Relaxed structures from a DFT study of P on Si's site at the C core of the basal 30° Shockley partial in SiC (P63mc)

They can include metastable forms and reference structures, such as a clean host or a free molecule. Learned potentials proposed many of the starting structures, and made any amorphous part.

The defect in the dipole's cell (C448PSi447, charge -1), relaxed in r2SCAN with forces of up to 0.11 eV/Å left:
896
Lattice="19.1785 -20.1684 -0.681 18.2296 20.1684 0.7312 0 0 12.3107" pbc="T T T"
Si 20.819 -2.199 0.129
C 15.407 -0.332 0.053
P 11.789 0.243 0.064
C 17.266 -17.957 0.194
Si 20.833 -17.333 0.199
C 20.898 -5.353 0.239
Si 19.106 -4.728 0.225
C 13.743 -2.864 0.249
C 19.055 -2.833 0.153
C 24.433 -2.8 0.183
Si 15.491 -2.222 0.175
Si 26.208 -2.138 0.195
C 15.55 -15.434 0.286
C 20.884 -15.441 0.252
Si 19.112 -14.809 0.261
C 19.139 -12.913 0.291
C 24.5 -12.925 0.316
Si 15.584 -12.287 0.324
Si 20.925 -12.29 0.292
C 15.592 -10.404 0.322
C 20.932 -10.397 0.302
Si 17.368 -9.771 0.3
Si 22.714 -9.763 0.324
C 17.363 -7.879 0.281
C 22.706 -7.861 0.317
Si 15.582 -7.259 0.294
Si 20.919 -7.244 0.282
C 15.565 -5.375 0.263
Si 13.781 -4.756 0.301
Si 24.474 -4.697 0.277
C 10.273 -0.465 0.328
C 13.805 -12.904 0.363
C 10.257 -10.39 0.427
C 26.288 -10.405 0.385
Si 12.036 -9.771 0.373
C 12.034 -7.892 0.352
Si 10.253 -7.277 0.411
Si 26.285 -7.213 0.392
C 10.253 -5.41 0.416
C 26.281 -5.3 0.358
Si 10.254 -2.286 0.413
Si 28.071 -9.772 0.452
C 28.067 -7.857 0.477
Si 8.486 -4.768 0.506
Si 29.895 -4.7 0.544
C 31.672 -5.352 0.597
C 8.49 -2.891 0.564
C 29.939 -2.803 0.604
C 3.219 -2.842 0.669
Si 5.003 -2.216 0.656
Si 31.752 -2.193 0.691
C 5.068 -0.323 0.748
Si 8.666 0.252 0.732
C 31.878 -0.298 0.838
Si 3.324 0.312 0.777
Si 35.418 0.321 0.842
Si 30.141 0.344 0.911
C 3.421 2.204 0.879
C 8.828 2.132 1.018
C 30.201 2.242 1.025
Si 7.041 2.789 0.953
Si 33.737 2.845 0.963
C 7.084 4.689 1.003
Si 5.301 5.338 0.969
Si 7.112 7.856 1.043
Si 28.479 2.972 1.141
Si 10.696 5.287 1.125
Si 32.016 5.375 1.069
C 10.691 7.206 1.125
C 12.499 4.675 1.246
C 28.49 4.827 1.162
Si 26.71 5.422 1.24
C 26.708 7.298 1.231
Si 12.472 7.848 1.205
Si 28.487 7.907 1.172
C 12.465 9.75 1.216
Si 24.928 10.404 1.228
C 24.93 12.284 1.225
Si 12.472 12.921 1.249
C 24.999 2.253 1.314
C 23.183 4.754 1.32
Si 16.077 5.348 1.324
Si 21.405 5.374 1.34
C 16.053 7.245 1.282
C 21.385 7.266 1.308
Si 17.828 7.876 1.303
Si 23.154 7.9 1.284
C 17.818 9.765 1.292
C 23.15 9.778 1.267
Si 14.248 10.387 1.262
Si 19.597 10.4 1.293
C 14.253 12.289 1.283
C 19.603 12.293 1.302
Si 17.828 12.915 1.31
Si 23.161 12.914 1.272
C 17.852 14.804 1.343
C 23.175 14.795 1.304
Si 16.081 15.438 1.341
Si 21.413 15.435 1.341
Si 25.074 0.353 1.435
C 14.36 2.193 1.412
C 19.709 2.216 1.424
Si 12.541 2.78 1.355
Si 17.919 2.836 1.422
Si 23.225 2.866 1.369
C 17.867 4.726 1.355
C 16.13 17.333 1.403
Si 17.921 17.964 1.422
C 23.345 -0.297 1.523
Si 19.805 0.32 1.529
C 17.996 19.859 1.502
C 12.748 -0.328 1.594
C 18.056 -0.32 1.565
Si 14.502 0.302 1.566
C 19.928 -17.959 1.724
Si 18.165 -17.329 1.741
C 16.391 -2.844 1.72
C 21.732 -2.823 1.69
Si 18.148 -2.209 1.677
Si 23.502 -2.182 1.686
C 18.213 -15.439 1.795
Si 16.445 -14.805 1.824
Si 21.79 -14.813 1.801
C 21.816 -12.914 1.83
Si 18.251 -12.289 1.834
C 18.259 -10.401 1.839
Si 20.038 -9.767 1.838
C 14.701 -7.887 1.843
C 20.031 -7.871 1.823
Si 18.247 -7.252 1.813
C 18.226 -5.364 1.775
C 23.583 -5.335 1.818
Si 16.439 -4.737 1.786
Si 21.783 -4.718 1.772
C 27.207 -2.722 1.815
Si 12.836 -2.247 1.78
C 16.469 -12.912 1.854
Si 12.923 -12.273 1.913
Si 23.606 -12.295 1.853
C 12.928 -10.397 1.904
C 23.609 -10.396 1.87
Si 14.704 -9.772 1.865
Si 25.394 -9.762 1.914
C 25.388 -7.849 1.92
Si 12.921 -7.272 1.879
Si 23.598 -7.231 1.86
C 12.912 -5.399 1.859
Si 11.135 -4.782 1.94
Si 27.191 -4.656 1.903
C 11.116 -2.919 1.945
Si 9.365 -9.768 1.974
C 9.364 -7.893 1.961
Si 7.592 -7.267 2.024
Si 28.966 -7.226 2.034
C 7.598 -5.395 2.05
C 28.975 -5.319 2.051
Si 5.839 -4.744 2.111
Si 7.645 -2.234 2.139
Si 29.051 -2.16 2.144
Si 32.581 -4.724 2.161
C 5.864 -2.857 2.173
C 32.63 -2.826 2.229
Si 2.352 -2.207 2.222
C 7.715 -0.348 2.245
Si 34.43 -2.202 2.269
C 2.422 -0.312 2.301
Si 0.668 0.318 2.321
Si 5.983 0.294 2.3
Si 27.635 0.55 2.347
C 34.516 -0.306 2.368
Si 32.76 0.329 2.404
Si 4.338 2.824 2.438
C 29.273 -0.294 2.455
C 6.107 2.185 2.457
C 32.842 2.219 2.497
C 4.388 4.719 2.492
Si 9.783 2.724 2.627
Si 31.091 2.861 2.566
C 9.792 4.648 2.632
C 31.123 4.75 2.614
Si 8.001 5.306 2.566
C 8.007 7.221 2.588
C 27.62 2.369 2.705
Si 29.369 5.42 2.694
C 29.376 7.296 2.703
Si 9.792 7.844 2.655
C 9.787 9.753 2.68
Si 11.569 10.389 2.746
Si 25.852 2.919 2.824
C 25.827 4.792 2.797
Si 13.393 5.321 2.797
Si 24.054 5.399 2.843
C 13.374 7.226 2.758
C 18.722 7.256 2.848
C 24.044 7.283 2.82
Si 15.153 7.863 2.809
Si 20.494 7.886 2.845
Si 25.818 7.907 2.777
C 15.143 9.757 2.806
C 20.487 9.772 2.83
C 25.816 9.78 2.759
Si 16.925 10.393 2.829
Si 22.263 10.406 2.81
C 11.569 12.298 2.772
C 16.931 12.29 2.844
C 22.269 12.293 2.813
Si 15.153 12.914 2.832
Si 20.497 12.918 2.841
C 11.625 2.155 2.872
C 22.359 2.23 2.927
Si 15.243 2.822 2.947
Si 20.579 2.848 2.949
C 15.192 4.713 2.864
C 20.529 4.737 2.891
Si 18.746 5.361 2.887
C 15.177 14.807 2.864
C 20.517 14.803 2.874
Si 18.751 15.437 2.891
C 18.795 17.331 2.95
C 26.055 -0.247 2.989
Si 22.447 0.335 3.042
C 17.043 2.207 2.971
C 15.402 -0.331 3.125
C 20.703 -0.311 3.086
Si 11.789 0.267 3.149
Si 17.149 0.311 3.086
C 19.053 -2.834 3.23
Si 20.815 -2.199 3.207
C 17.266 -17.956 3.271
Si 20.833 -17.333 3.276
C 20.884 -15.441 3.329
Si 19.112 -14.809 3.339
C 15.564 -5.374 3.34
C 20.897 -5.353 3.318
Si 19.105 -4.728 3.302
C 13.743 -2.857 3.321
C 24.449 -2.788 3.259
Si 15.49 -2.22 3.25
Si 26.236 -2.118 3.279
C 15.55 -15.434 3.363
C 13.805 -12.904 3.441
C 19.139 -12.913 3.369
C 24.498 -12.923 3.394
Si 15.584 -12.287 3.401
Si 20.924 -12.29 3.37
C 15.593 -10.404 3.399
C 20.931 -10.397 3.38
Si 17.369 -9.771 3.378
Si 22.714 -9.764 3.402
C 12.034 -7.893 3.43
C 17.363 -7.878 3.358
C 22.706 -7.862 3.394
Si 15.582 -7.259 3.372
Si 20.918 -7.244 3.36
C 26.283 -5.3 3.434
Si 13.781 -4.752 3.376
Si 24.479 -4.69 3.354
C 10.257 -10.389 3.504
C 26.288 -10.404 3.463
Si 12.036 -9.772 3.45
Si 28.071 -9.771 3.529
Si 10.254 -7.279 3.488
Si 26.285 -7.213 3.469
C 10.252 -5.413 3.494
Si 10.241 -2.294 3.527
C 28.067 -7.857 3.554
Si 8.482 -4.775 3.587
Si 29.893 -4.702 3.626
C 8.48 -2.907 3.648
C 10.238 -0.491 3.586
C 31.672 -5.352 3.676
C 3.219 -2.842 3.747
C 29.935 -2.804 3.694
Si 5.003 -2.216 3.733
Si 31.747 -2.188 3.776
C 5.07 -0.323 3.823
Si 8.642 0.251 3.839
C 31.858 -0.294 3.934
Si 3.325 0.313 3.853
Si 35.42 0.321 3.917
Si 30.101 0.352 4.006
C 3.421 2.204 3.957
Si 7.041 2.794 4.032
Si 33.738 2.846 4.039
Si 5.3 5.34 4.047
C 8.821 2.138 4.097
C 30.203 2.24 4.109
C 7.081 4.693 4.081
Si 32.017 5.375 4.146
Si 7.111 7.858 4.121
Si 28.474 2.929 4.228
C 28.485 4.803 4.244
Si 10.696 5.292 4.203
C 10.69 7.21 4.204
Si 28.487 7.909 4.249
C 12.502 4.687 4.328
Si 26.712 5.417 4.318
C 26.709 7.295 4.309
Si 12.472 7.848 4.282
C 12.465 9.751 4.293
C 23.15 9.778 4.343
Si 14.248 10.388 4.339
Si 24.928 10.405 4.305
C 24.93 12.284 4.301
Si 12.472 12.921 4.326
Si 23.161 12.915 4.349
C 24.999 2.262 4.388
Si 12.53 2.787 4.416
Si 23.225 2.867 4.444
C 17.867 4.726 4.433
C 23.182 4.755 4.397
Si 16.076 5.348 4.402
Si 21.405 5.374 4.417
C 16.053 7.245 4.359
C 21.384 7.266 4.386
Si 17.828 7.876 4.381
Si 23.154 7.899 4.361
C 17.818 9.765 4.37
Si 19.597 10.4 4.371
C 14.253 12.289 4.36
C 19.603 12.293 4.379
Si 17.828 12.915 4.388
C 17.852 14.804 4.42
C 23.175 14.795 4.38
Si 16.081 15.437 4.418
Si 21.413 15.435 4.418
Si 25.113 0.37 4.496
C 14.356 2.191 4.488
C 19.709 2.216 4.502
Si 17.92 2.836 4.5
C 16.13 17.333 4.479
Si 17.921 17.964 4.498
C 18.053 -0.32 4.644
C 23.363 -0.289 4.584
Si 19.802 0.32 4.607
C 17.997 19.859 4.577
C 12.784 -0.359 4.708
Si 14.501 0.294 4.651
C 19.927 -17.959 4.802
Si 18.164 -17.329 4.819
Si 21.784 -4.716 4.849
C 16.391 -2.843 4.798
C 21.734 -2.82 4.766
Si 18.146 -2.209 4.755
Si 23.505 -2.174 4.759
C 18.212 -15.439 4.873
Si 16.444 -14.805 4.902
Si 21.789 -14.813 4.879
C 16.469 -12.912 4.932
C 21.816 -12.913 4.908
Si 18.25 -12.289 4.912
Si 23.605 -12.294 4.931
C 18.259 -10.401 4.916
C 23.609 -10.395 4.948
Si 14.705 -9.774 4.942
Si 20.038 -9.767 4.915
C 14.703 -7.889 4.921
C 20.031 -7.871 4.9
Si 18.247 -7.252 4.891
Si 23.598 -7.231 4.936
C 12.919 -5.405 4.936
C 18.226 -5.364 4.853
C 23.583 -5.335 4.892
Si 16.439 -4.737 4.863
C 27.198 -2.732 4.896
Si 12.846 -2.244 4.867
Si 12.924 -12.273 4.99
C 12.929 -10.397 4.982
Si 25.394 -9.761 4.992
C 9.364 -7.896 5.038
C 25.388 -7.848 4.998
Si 12.924 -7.275 4.956
Si 11.141 -4.798 5.019
Si 27.189 -4.659 4.982
C 11.129 -2.946 5.029
Si 9.365 -9.77 5.051
Si 7.59 -7.271 5.102
Si 28.965 -7.228 5.112
C 7.595 -5.402 5.129
C 28.973 -5.323 5.13
Si 5.837 -4.746 5.189
Si 32.583 -4.725 5.238
Si 7.637 -2.239 5.217
Si 29.022 -2.149 5.223
C 5.858 -2.86 5.253
C 32.635 -2.829 5.304
Si 2.35 -2.207 5.299
Si 34.433 -2.202 5.345
C 7.689 -0.35 5.338
C 2.419 -0.312 5.377
C 34.524 -0.307 5.443
Si 0.666 0.318 5.398
Si 5.968 0.295 5.385
C 29.161 -0.263 5.516
Si 32.772 0.33 5.472
C 6.103 2.187 5.536
Si 4.335 2.826 5.516
C 32.846 2.22 5.574
Si 31.095 2.864 5.64
C 4.386 4.72 5.57
Si 8 5.306 5.643
Si 9.783 2.722 5.699
C 9.792 4.648 5.71
C 31.125 4.752 5.691
C 8.007 7.222 5.666
Si 9.792 7.846 5.733
C 27.591 2.373 5.778
Si 29.371 5.422 5.763
C 13.375 7.23 5.837
C 29.377 7.297 5.777
C 9.787 9.754 5.758
C 25.816 9.779 5.836
Si 11.569 10.389 5.824
C 11.626 2.152 5.944
Si 25.837 2.93 5.898
C 15.192 4.713 5.942
C 25.822 4.798 5.876
Si 13.393 5.325 5.874
Si 24.051 5.402 5.921
C 18.722 7.256 5.926
C 24.042 7.285 5.898
Si 15.153 7.864 5.887
Si 20.494 7.886 5.923
Si 25.817 7.907 5.853
C 15.144 9.758 5.884
C 20.487 9.771 5.908
Si 16.926 10.394 5.907
Si 22.263 10.406 5.888
C 11.569 12.298 5.85
C 16.932 12.29 5.921
C 22.269 12.293 5.891
Si 15.153 12.914 5.909
Si 20.497 12.917 5.919
C 15.178 14.806 5.941
C 25.948 -0.285 6.045
C 17.042 2.207 6.049
C 22.362 2.23 6.005
Si 15.239 2.821 6.021
Si 20.58 2.847 6.026
C 20.529 4.736 5.968
Si 18.746 5.361 5.964
C 20.517 14.803 5.951
Si 18.75 15.437 5.969
C 18.793 17.331 6.027
Si 22.457 0.336 6.111
Si 27.589 0.554 6.141
C 15.414 -0.331 6.21
C 20.708 -0.311 6.162
Si 11.814 0.26 6.198
Si 17.152 0.311 6.167
C 17.266 -17.957 6.35
C 19.053 -2.833 6.308
C 24.432 -2.8 6.338
Si 15.492 -2.219 6.33
Si 20.817 -2.199 6.284
Si 20.832 -17.332 6.354
C 15.55 -15.434 6.441
C 20.883 -15.44 6.407
Si 19.111 -14.808 6.417
C 19.139 -12.912 6.446
Si 20.924 -12.289 6.448
C 17.364 -7.879 6.436
Si 15.584 -7.26 6.45
Si 20.918 -7.244 6.437
C 15.567 -5.376 6.419
C 20.898 -5.353 6.395
Si 19.105 -4.728 6.38
Si 24.473 -4.697 6.432
C 13.751 -2.866 6.404
Si 26.208 -2.138 6.351
C 13.805 -12.904 6.519
C 24.499 -12.924 6.472
Si 15.584 -12.288 6.479
C 15.593 -10.405 6.477
C 20.932 -10.397 6.458
C 26.287 -10.404 6.541
Si 12.037 -9.773 6.528
Si 17.369 -9.771 6.456
Si 22.714 -9.763 6.479
C 12.035 -7.894 6.508
C 22.706 -7.861 6.472
Si 26.285 -7.213 6.548
C 26.281 -5.3 6.513
Si 13.785 -4.755 6.455
C 10.257 -10.391 6.582
Si 28.071 -9.771 6.608
C 28.067 -7.857 6.633
Si 10.253 -7.285 6.566
C 10.25 -5.423 6.571
Si 10.244 -2.323 6.588
C 10.235 -0.504 6.596
Si 8.48 -4.782 6.663
Si 29.895 -4.7 6.699
C 8.478 -2.913 6.723
C 31.672 -5.352 6.753
C 3.215 -2.844 6.824
C 29.939 -2.803 6.759
Si 4.997 -2.217 6.811
Si 31.753 -2.193 6.846
C 5.055 -0.323 6.902
Si 8.632 0.249 6.918
Si 3.316 0.313 6.931
C 31.878 -0.298 6.993
Si 35.418 0.321 6.997
C 3.418 2.205 7.034
Si 30.141 0.344 7.066
Si 7.04 2.792 7.108
Si 33.737 2.845 7.118
Si 5.3 5.34 7.125
C 8.823 2.133 7.175
C 30.201 2.242 7.181
C 7.082 4.692 7.159
Si 32.016 5.375 7.225
Si 7.111 7.858 7.199
Si 28.479 2.972 7.297
C 28.49 4.827 7.318
Si 10.696 5.291 7.279
C 10.69 7.21 7.281
Si 28.487 7.907 7.327
C 12.501 4.686 7.405
Si 26.71 5.422 7.395
C 16.052 7.245 7.438
C 26.708 7.298 7.387
Si 12.472 7.848 7.361
Si 23.154 7.899 7.439
C 12.465 9.751 7.372
C 17.818 9.765 7.448
C 23.15 9.777 7.422
Si 14.248 10.387 7.417
Si 19.597 10.4 7.448
Si 24.927 10.403 7.383
C 14.253 12.289 7.438
C 24.929 12.282 7.38
Si 12.472 12.921 7.404
Si 23.16 12.913 7.426
C 24.999 2.253 7.469
Si 12.53 2.786 7.486
Si 23.224 2.866 7.525
C 17.866 4.726 7.511
C 23.183 4.753 7.476
Si 16.076 5.347 7.479
Si 21.405 5.374 7.496
C 21.384 7.265 7.464
Si 17.828 7.876 7.458
C 19.603 12.293 7.457
Si 17.828 12.915 7.465
C 17.852 14.804 7.498
C 23.174 14.793 7.458
Si 16.081 15.438 7.496
Si 21.411 15.434 7.496
Si 25.074 0.353 7.59
C 14.355 2.191 7.565
C 19.708 2.216 7.58
Si 17.919 2.836 7.577
C 16.13 17.333 7.558
Si 17.921 17.964 7.577
C 18.053 -0.32 7.725
C 23.344 -0.297 7.678
Si 14.498 0.294 7.725
Si 19.804 0.32 7.686
C 17.996 19.859 7.657
C 21.732 -2.823 7.846
Si 18.147 -2.209 7.834
Si 23.501 -2.182 7.841
C 12.78 -0.358 7.793
C 19.926 -17.958 7.88
Si 18.164 -17.329 7.897
C 18.226 -5.364 7.931
Si 16.439 -4.736 7.941
Si 21.783 -4.718 7.927
C 16.391 -2.843 7.879
Si 12.846 -2.245 7.939
C 18.212 -15.439 7.95
Si 16.444 -14.805 7.98
Si 21.789 -14.813 7.956
C 16.469 -12.912 8.01
C 21.816 -12.913 7.985
Si 18.25 -12.289 7.99
Si 23.605 -12.295 8.009
C 18.259 -10.401 7.994
C 23.609 -10.396 8.025
Si 14.706 -9.774 8.02
Si 20.038 -9.767 7.993
C 14.704 -7.89 7.998
C 20.031 -7.871 7.978
Si 12.925 -7.277 8.034
Si 18.247 -7.252 7.969
Si 23.598 -7.231 8.016
C 12.92 -5.407 8.015
C 23.583 -5.335 7.973
C 27.207 -2.722 7.97
Si 12.923 -12.274 8.068
C 12.929 -10.398 8.06
Si 9.365 -9.77 8.13
Si 25.394 -9.762 8.07
C 9.363 -7.897 8.117
C 25.388 -7.849 8.076
Si 11.143 -4.805 8.091
Si 27.191 -4.656 8.059
C 11.133 -2.955 8.092
Si 7.59 -7.273 8.18
Si 28.966 -7.226 8.19
C 7.594 -5.403 8.207
C 28.975 -5.319 8.207
Si 5.835 -4.747 8.266
Si 32.581 -4.724 8.316
C 5.855 -2.861 8.329
Si 7.632 -2.242 8.291
Si 29.051 -2.16 8.299
C 32.63 -2.826 8.384
Si 2.35 -2.207 8.378
Si 34.43 -2.202 8.424
C 7.673 -0.354 8.406
C 2.418 -0.312 8.457
C 34.516 -0.306 8.524
Si 0.666 0.319 8.477
Si 5.958 0.294 8.459
Si 27.635 0.55 8.502
C 29.273 -0.294 8.61
Si 32.76 0.329 8.559
C 6.102 2.186 8.613
Si 4.334 2.826 8.594
C 4.386 4.72 8.648
C 32.842 2.219 8.652
Si 31.091 2.861 8.722
Si 8.001 5.305 8.72
C 8.007 7.221 8.743
Si 9.783 2.723 8.774
C 9.793 4.647 8.787
C 31.123 4.75 8.77
Si 29.369 5.42 8.849
Si 9.793 7.844 8.811
C 9.787 9.753 8.836
C 27.62 2.369 8.86
C 13.374 7.224 8.917
C 29.376 7.296 8.858
Si 25.818 7.906 8.932
C 25.815 9.779 8.914
Si 11.569 10.389 8.901
C 11.569 12.298 8.928
C 11.627 2.155 9.021
Si 25.852 2.919 8.979
C 15.192 4.711 9.021
C 20.529 4.737 9.046
C 25.827 4.792 8.952
Si 13.392 5.318 8.953
Si 18.746 5.361 9.042
Si 24.054 5.399 8.999
C 18.722 7.256 9.004
C 24.043 7.283 8.976
Si 15.153 7.862 8.965
Si 20.494 7.886 9
C 15.143 9.757 8.962
C 20.487 9.771 8.985
Si 16.925 10.393 8.984
Si 22.263 10.406 8.966
C 16.931 12.29 8.999
C 22.269 12.293 8.969
Si 15.153 12.914 8.987
Si 20.497 12.917 8.997
C 15.177 14.807 9.019
C 20.517 14.803 9.03
Si 18.75 15.437 9.047
C 26.055 -0.247 9.144
C 17.041 2.206 9.127
C 22.359 2.23 9.083
Si 15.24 2.82 9.095
Si 20.579 2.848 9.104
C 18.793 17.33 9.105
C 20.703 -0.311 9.242
Si 17.146 0.311 9.248
Si 22.447 0.335 9.198
C 15.396 -0.331 9.296
Si 11.796 0.266 9.259
C 17.266 -17.956 9.426
Si 20.832 -17.332 9.432
C 19.053 -2.834 9.387
C 24.449 -2.788 9.414
Si 15.49 -2.219 9.41
Si 20.815 -2.199 9.363
Si 26.236 -2.118 9.434
C 15.55 -15.434 9.518
C 20.883 -15.44 9.485
Si 19.111 -14.809 9.494
C 19.139 -12.913 9.524
C 24.5 -12.925 9.55
Si 20.924 -12.29 9.525
C 20.931 -10.398 9.536
Si 17.369 -9.771 9.533
C 17.363 -7.878 9.514
Si 15.582 -7.259 9.527
Si 20.918 -7.244 9.516
C 15.564 -5.374 9.497
C 20.897 -5.353 9.473
Si 13.781 -4.753 9.534
Si 19.105 -4.728 9.458
Si 24.48 -4.69 9.509
C 13.743 -2.855 9.486
C 10.216 -0.506 9.505
C 13.805 -12.904 9.596
Si 15.584 -12.288 9.557
C 15.593 -10.404 9.555
C 26.288 -10.405 9.619
Si 12.037 -9.773 9.606
Si 22.713 -9.764 9.557
C 12.035 -7.894 9.585
C 22.706 -7.862 9.55
Si 10.253 -7.283 9.644
Si 26.285 -7.213 9.624
C 10.25 -5.419 9.648
C 26.283 -5.3 9.589
Si 10.24 -2.311 9.632
C 10.257 -10.39 9.66
Si 28.071 -9.772 9.685
C 28.067 -7.857 9.71
Si 8.48 -4.779 9.739
C 31.672 -5.352 9.831
Si 29.893 -4.701 9.782
C 8.478 -2.912 9.795
C 29.935 -2.804 9.849
C 3.216 -2.843 9.903
Si 4.999 -2.217 9.889
Si 31.747 -2.188 9.931
C 5.059 -0.324 9.983
Si 8.644 0.24 9.968
Si 3.318 0.313 10.011
C 31.858 -0.294 10.09
Si 35.42 0.321 10.073
C 3.418 2.205 10.112
Si 30.101 0.352 10.161
C 8.827 2.126 10.247
Si 7.04 2.788 10.184
Si 33.737 2.846 10.195
C 7.084 4.688 10.236
Si 5.301 5.338 10.202
C 30.203 2.24 10.265
Si 32.017 5.375 10.302
Si 7.112 7.856 10.276
Si 28.474 2.929 10.384
C 28.485 4.803 10.399
Si 10.697 5.286 10.356
C 10.691 7.206 10.359
Si 12.472 7.847 10.439
Si 28.487 7.909 10.405
C 12.465 9.75 10.449
C 24.999 2.262 10.543
C 12.499 4.671 10.49
Si 26.712 5.417 10.473
C 16.053 7.245 10.515
C 21.384 7.266 10.541
C 26.709 7.295 10.464
Si 17.828 7.876 10.536
Si 23.154 7.899 10.516
C 17.818 9.765 10.525
C 23.15 9.778 10.499
Si 14.248 10.387 10.495
Si 19.597 10.4 10.526
Si 24.927 10.404 10.462
C 14.253 12.289 10.516
C 19.603 12.293 10.535
C 24.93 12.283 10.459
Si 12.472 12.921 10.482
Si 17.828 12.915 10.543
Si 23.16 12.914 10.505
C 23.174 14.794 10.537
C 14.356 2.189 10.645
Si 12.538 2.77 10.56
Si 23.225 2.867 10.6
C 17.867 4.726 10.588
C 23.183 4.755 10.553
Si 16.077 5.348 10.556
Si 21.405 5.374 10.573
C 17.852 14.804 10.575
Si 16.081 15.437 10.574
Si 21.412 15.434 10.574
C 16.13 17.333 10.635
C 23.364 -0.289 10.739
Si 25.113 0.37 10.651
C 19.708 2.216 10.658
Si 17.919 2.836 10.655
Si 17.921 17.964 10.654
C 17.997 19.859 10.734
C 18.055 -0.321 10.801
Si 14.491 0.299 10.817
Si 19.803 0.32 10.763
C 21.735 -2.82 10.921
Si 18.147 -2.21 10.912
Si 23.506 -2.174 10.914
C 12.732 -0.339 10.918
C 19.926 -17.959 10.958
Si 18.164 -17.329 10.975
C 18.212 -15.439 11.028
Si 21.789 -14.813 11.034
Si 18.247 -7.252 11.047
C 18.225 -5.364 11.009
C 23.584 -5.335 11.047
Si 16.439 -4.737 11.019
Si 21.785 -4.716 11.004
C 16.391 -2.844 10.956
Si 12.836 -2.255 11.025
Si 16.444 -14.805 11.058
C 16.469 -12.912 11.088
C 21.816 -12.914 11.063
Si 12.924 -12.273 11.145
Si 18.25 -12.289 11.068
Si 23.606 -12.295 11.086
C 12.928 -10.397 11.138
C 18.259 -10.401 11.072
C 23.609 -10.396 11.103
Si 14.705 -9.773 11.098
Si 20.038 -9.768 11.071
Si 25.394 -9.762 11.148
C 14.701 -7.888 11.076
C 20.03 -7.871 11.056
Si 12.922 -7.274 11.111
Si 23.598 -7.231 11.092
C 12.914 -5.401 11.092
Si 27.189 -4.659 11.137
C 27.198 -2.732 11.051
Si 9.365 -9.769 11.208
C 9.364 -7.894 11.195
C 25.388 -7.848 11.153
Si 11.136 -4.792 11.168
C 11.118 -2.933 11.165
Si 7.591 -7.269 11.259
Si 28.965 -7.228 11.268
C 7.597 -5.397 11.287
C 28.973 -5.323 11.285
Si 5.838 -4.745 11.344
Si 32.583 -4.725 11.393
C 5.861 -2.859 11.407
Si 7.639 -2.238 11.366
Si 29.022 -2.149 11.378
C 32.635 -2.829 11.46
Si 2.35 -2.207 11.456
Si 34.433 -2.202 11.501
C 7.698 -0.352 11.482
C 2.419 -0.312 11.536
Si 5.974 0.292 11.535
C 34.524 -0.307 11.599
Si 0.666 0.318 11.555
Si 32.772 0.33 11.628
C 29.161 -0.263 11.671
C 6.106 2.184 11.69
C 32.846 2.22 11.729
Si 4.337 2.824 11.671
C 4.388 4.718 11.725
Si 31.095 2.864 11.796
C 31.125 4.752 11.846
Si 8.003 5.299 11.797
C 8.01 7.216 11.821
C 27.591 2.373 11.933
Si 9.772 2.707 11.851
C 9.802 4.633 11.864
Si 29.371 5.422 11.918
C 29.377 7.297 11.932
Si 9.793 7.843 11.888
C 9.787 9.752 11.914
C 25.822 4.798 12.032
Si 13.393 5.321 12.03
C 13.375 7.225 11.993
Si 15.153 7.863 12.042
Si 25.818 7.907 12.009
C 15.143 9.757 12.039
C 25.816 9.779 11.992
Si 11.569 10.389 11.979
Si 22.263 10.406 12.044
C 11.569 12.298 12.006
C 22.269 12.293 12.047
C 11.641 2.089 12.119
Si 25.837 2.93 12.054
C 15.193 4.713 12.097
C 20.53 4.736 12.123
Si 18.747 5.361 12.12
Si 24.051 5.402 12.076
C 18.722 7.256 12.081
C 24.042 7.285 12.053
Si 20.494 7.886 12.078
C 20.487 9.771 12.063
Si 16.925 10.393 12.062
C 16.932 12.29 12.077
Si 15.153 12.913 12.065
Si 20.497 12.917 12.075
C 15.178 14.806 12.097
C 20.517 14.803 12.108
Si 18.75 15.437 12.124
C 25.948 -0.285 12.2
C 17.041 2.207 12.204
C 22.362 2.23 12.16
Si 15.242 2.824 12.177
Si 20.58 2.848 12.182
C 18.793 17.331 12.183
C 20.71 -0.311 12.317
Si 17.152 0.311 12.321
Si 22.459 0.336 12.266
Si 27.59 0.554 12.296
